Relaxed structures: C2/m PaOBr3(001) on F-43m GaAs(110)

2 cells of PaOBr3(001) on 3 of GaAs(110), with [010] along [1-10]; the film is strained by −0.1% and −1.7% in the plane and +0.9% along its normal. The learned potential PET-MAD placed the film on the substrate, for up to three pairs of terminations. DFT then relaxed up to 6 Å on each side of the interface, with the rest of the substrate held and the rest of the film rigid, and the same atoms of each slab alone.

The strained slab of C2/m PaOBr3(001) alone (36 Br, 12 O and 12 Pa atoms), relaxed in r2SCAN+rVV10:
60
Lattice="3.9949 0 0 0 16.9491 0 0 0 38.4" pbc="T T F"
Br 3.167 2.228 6.846
Br 1.169 10.7 6.846
Br 3.166 7.922 8.755
Br 1.169 16.397 8.753
Pa 1.169 2.091 9.011
Pa 3.166 10.565 9.011
Br 1.17 4.745 9.103
Br 3.167 13.219 9.101
O 3.167 2.041 9.88
O 1.169 10.517 9.88
O 1.169 1.93 11.329
O 3.166 10.403 11.329
Br 1.164 7.692 12.136
Br 3.162 16.167 12.136
Pa 3.166 1.889 12.201
Pa 1.168 10.363 12.201
Br 3.171 4.55 12.457
Br 1.173 13.024 12.457
Br 1.17 1.79 14.35
Br 3.168 10.264 14.35
Br 3.168 6.821 15.476
Br 1.17 15.295 15.476
Br 1.168 4.088 17.372
Br 3.165 12.563 17.372
Pa 1.17 6.751 17.626
Pa 3.167 15.226 17.626
Br 3.175 0.948 17.691
Br 1.178 9.422 17.691
O 3.167 6.735 18.507
O 1.17 15.209 18.507
O 1.168 6.336 19.906
O 3.165 14.81 19.906
Br 3.162 3.642 20.721
Br 1.164 12.117 20.721
Pa 3.166 6.313 20.785
Pa 1.168 14.788 20.785
Br 1.173 0.5 21.042
Br 3.171 8.974 21.042
Br 1.17 6.214 22.934
Br 3.168 14.688 22.934
Br 1.17 2.77 24.06
Br 3.168 11.245 24.06
Br 3.165 0.038 25.957
Br 1.168 8.513 25.957
Pa 3.167 2.701 26.21
Pa 1.17 11.175 26.21
Br 3.175 5.372 26.276
Br 1.178 13.847 26.276
O 1.166 2.655 27.102
O 3.164 11.13 27.102
O 3.163 2.511 28.638
O 1.166 10.986 28.638
Br 3.168 8.239 29.341
Br 1.171 16.713 29.341
Pa 1.16 2.426 29.51
Pa 3.157 10.901 29.51
Br 1.181 5.084 29.764
Br 3.179 13.558 29.764
Br 3.166 2.241 31.707
Br 1.169 10.716 31.707
